Crystal record: Ca6AlPbO2 (Fm-3m)

This crystal was built from Ca3AlO (Pm-3m; itself a constructed crystal) by replacing 50% of the Al by Pb in an ordered pattern.

Our DFT code relaxed the cell in r2SCAN, with our DFT code's soft PAW datasets, plane waves to 500 eV, Gaussian smearing of 0.1 eV. A copy was also relaxed with the hybrid HSE06 (our DFT code) and PBEsol (our DFT code).

Computing times, on virtual CPUs of a shared Intel Xeon server
Method | k-points | One run
r2SCAN (our DFT code) | 6×6×6 | 52 s on 1 CPU
r2SCAN (VASP) | 6×6×6 | not given
PBEsol (our DFT code) | 6×6×6 | 23 s on 1 CPU
LAK (VASP) | 6×6×6 | not given
HSE06 (our DFT code) | 6×6×6 | 46 s on 6 CPUs
One run is the wall time to compute the 10-atom cell from scratch, at fixed geometry with those k-points, plus any analysis of its bands, orbitals and charges, which differs between methods.

HSE06 tends to make a metal's bands too wide and its moments too large, so a GGA is often nearer to measurement. The density of states is a broadened average over interpolated bands, and can be 20% or more from the value at the Fermi level itself.

Formation energy (eV/atom): r2SCAN gives −1.571, HSE06 gives −1.433, PBEsol gives −1.466
Volume per atom (Å³): r2SCAN gives 22.50, HSE06 gives 22.69, PBEsol gives 21.98
Bulk modulus (GPa): HSE06 gives 55, PBEsol gives 56
Density of states within 0.4 eV of E_F (states/eV per atom): r2SCAN gives 0.49, HSE06 gives 0.44, PBEsol gives 0.52
Shear modulus (GPa): PBEsol gives 34
Debye temperature from elasticity (K): PBEsol gives 350

It has no band gap in r2SCAN. It has none in HSE06 either.

At 0 K, r2SCAN finds no imaginary vibration at the zone centre. Its r2SCAN energy of mixing from Ca3AlO and Ca3PbO in the Pm-3m structure is +13 meV/atom.

The crystal is cubic (Fm-3m). Its primitive cell in JSON:
{"lattice_angstrom": [[3.4137, 4.8278, 3.4137], [3.4137, 4.8278, -3.4137], [-3.4137, 4.8278, 3.4137]], "species": ["O", "O", "Pb", "Al", "Ca", "Ca", "Ca", "Ca", "Ca", "Ca"], "fractional": [[0.5, 0.25, 0.75], [0.5, 0.75, 0.25], [0.0, 0.0, 0.0], [0.0, 0.5, 0.5], [0.0, 0.5, 0.0], [0.0, 0.0, 0.5], [0.5, 0.0, 0.0], [0.5, 0.5, 0.5], [0.5, 0.0, 0.5], [0.5, 0.5, 0.0]]}